Relaxed surfaces of Er3WN3 (P4/nmm)

Miller indices refer to the conventional cell with roughly a = 3.4 Å, c = 17.3 Å. A slab's termination, or an adsorbate's site, needn't be the most stable one. Unless it was free, the lattice is the bulk crystal's, which may come from another functional.

A (001) slab (6 Er, 6 N and 2 W atoms), relaxed in r2SCAN with the first 6 atoms held:
14
Lattice="3.403 0 0 0 3.403 0 0 0 30.2308" pbc="T T F"
Er 0.851 0.851 12.995
N 2.552 2.552 12.954
N 0.851 0.851 15.35
Er 2.552 2.552 15.384
Er 0.851 0.851 17.773
N 2.552 2.552 17.764
N 0.851 0.851 7.69
Er 2.552 2.552 7.707
W 0.851 0.851 9.762
W 2.552 2.552 10.873
N 0.851 0.851 20.195
Er 2.552 2.552 20.181
Er 0.851 0.851 22.523
N 2.552 2.552 22.488

A (001) slab (6 Er, 6 N and 2 W atoms), relaxed in r2SCAN:
14
Lattice="3.403 0 0 0 3.403 0 0 0 30.1921" pbc="T T F"
N 0.851 0.851 7.729
Er 2.552 2.552 7.701
Er 0.851 0.851 10.032
N 2.552 2.552 10.027
Er 2.552 2.552 12.422
N 0.851 0.851 12.451
W 0.851 0.851 14.54
W 2.552 2.552 15.652
N 2.552 2.552 17.741
Er 0.851 0.851 17.77
N 0.851 0.851 20.165
Er 2.552 2.552 20.16
Er 0.851 0.851 22.491
N 2.552 2.552 22.463

A (110) slab (30 Er, 30 N and 10 W atoms), relaxed in r2SCAN:
70
Lattice="4.8126 0 0 0 17.3054 0 0 0 24.9052" pbc="T T F"
Er 2.406 5.949 7.647
Er 0 11.357 7.647
N 0 1.213 7.723
Er 2.406 1.189 7.711
Er 0 3.543 7.705
N 2.406 3.626 7.71
N 0 6.07 7.687
N 2.406 11.235 7.687
N 0 13.679 7.71
Er 2.406 13.763 7.705
Er 0 16.117 7.711
N 2.406 16.092 7.723
W 0 8.049 7.766
W 2.406 9.256 7.766
N 2.406 1.196 10.015
N 0 3.606 10.005
Er 2.406 3.6 10.048
N 2.406 5.975 10.007
N 0 11.33 10.007
Er 0 13.705 10.048
N 2.406 13.699 10.005
N 0 16.109 10.015
Er 0 1.196 10.061
Er 0 5.972 10.072
W 2.406 8.08 10.069
W 0 9.225 10.069
Er 2.406 11.334 10.072
Er 2.406 16.109 10.061
N 0 1.204 12.453
Er 2.406 1.206 12.453
Er 0 3.591 12.453
N 2.406 3.601 12.453
N 0 5.991 12.453
Er 2.406 5.979 12.453
W 0 8.095 12.453
W 2.406 9.21 12.453
Er 0 11.326 12.453
N 2.406 11.314 12.453
N 0 13.705 12.453
Er 2.406 13.715 12.453
Er 0 16.099 12.453
N 2.406 16.101 12.453
Er 0 1.196 14.844
Er 0 5.972 14.833
W 2.406 8.08 14.836
W 0 9.225 14.836
Er 2.406 11.334 14.833
Er 2.406 16.109 14.844
N 2.406 1.196 14.89
N 0 3.606 14.9
Er 2.406 3.6 14.857
N 2.406 5.975 14.898
N 0 11.33 14.898
Er 0 13.705 14.857
N 2.406 13.699 14.9
N 0 16.109 14.89
W 0 8.049 17.139
W 2.406 9.256 17.139
N 0 1.213 17.182
Er 2.406 1.189 17.194
Er 0 3.543 17.2
N 2.406 3.626 17.195
N 0 6.07 17.218
N 2.406 11.235 17.218
N 0 13.679 17.195
Er 2.406 13.763 17.2
Er 0 16.117 17.194
N 2.406 16.092 17.182
Er 2.406 5.949 17.259
Er 0 11.357 17.259
